Relaxed crystal structures

Cs4Cu3F10 (C2), relaxed in r2SCAN:
{"group": "C2", "cell": {"a": 14.044, "b": 6.253, "c": 7.945, "beta": 116.69}, "sites": [["Cs", "4c", 0.0363, 0, 0.2893], ["Cs", "4c", 0.1873, 0.5048, 0.7834], ["Cu", "2a", 0, 0.4776, 0], ["Cu", "4c", 0.1956, 0.5056, 0.312], ["F", "4c", 0.0636, 0.5, 0.3282], ["F", "4c", 0.1059, 0.2668, 0.047], ["F", "4c", 0.1129, 0.6893, 0.0776], ["F", "4c", 0.1815, 0.0107, 0.7246], ["F", "4c", 0.2491, 0.7821, 0.5043]]}

CuMnF6 (P-1), relaxed in r2SCAN:
{"group": "P-1", "cell": {"a": 4.801, "b": 4.937, "c": 5.327, "alpha": 60.07, "beta": 117.47, "gamma": 119.15}, "sites": [["Cu", "1f", 0.5, 0, 0.5], ["Mn", "1c", 0, 0.5, 0], ["F", "2i", 0.109, 0.1219, 0.2427], ["F", "2i", 0.239, 0.6111, 0.7579], ["F", "2i", 0.3603, 0.7216, 0.2277]]}

CuNiF6 (P-1), relaxed in r2SCAN:
{"group": "P-1", "cell": {"a": 4.833, "b": 4.787, "c": 5.156, "alpha": 61.67, "beta": 118.04, "gamma": 119.87}, "sites": [["Cu", "1f", 0.5, 0, 0.5], ["Ni", "1c", 0, 0.5, 0], ["F", "2i", 0.1081, 0.1248, 0.243], ["F", "2i", 0.2447, 0.6137, 0.7551], ["F", "2i", 0.3731, 0.7421, 0.2463]]}

CuPdF6 (P-1), relaxed in r2SCAN:
{"group": "P-1", "cell": {"a": 4.878, "b": 4.933, "c": 5.438, "alpha": 61.75, "beta": 118.7, "gamma": 119.23}, "sites": [["Cu", "1f", 0.5, 0, 0.5], ["Pd", "1c", 0, 0.5, 0], ["F", "2i", 0.1057, 0.1014, 0.2521], ["F", "2i", 0.2431, 0.6042, 0.7543], ["F", "2i", 0.3917, 0.744, 0.247]]}

CuRhF6 (P312), relaxed in r2SCAN:
{"group": "P312", "cell": {"a": 4.742, "c": 4.504}, "sites": [["Cu", "1c", "1/3", "2/3", 0], ["Rh", "1f", "2/3", "1/3", 0.5], ["F", "6l", 0.3308, -0.0002, 0.2494]]}

CuIrF6 (P-1), relaxed in r2SCAN:
{"group": "P-1", "cell": {"a": 4.848, "b": 5.007, "c": 5.515, "alpha": 60.99, "beta": 117.8, "gamma": 119.6}, "sites": [["Cu", "1f", 0.5, 0, 0.5], ["Ir", "1c", 0, 0.5, 0], ["F", "2i", 0.1005, 0.0938, 0.2529], ["F", "2i", 0.2491, 0.6004, 0.7586], ["F", "2i", 0.3918, 0.734, 0.2385]]}
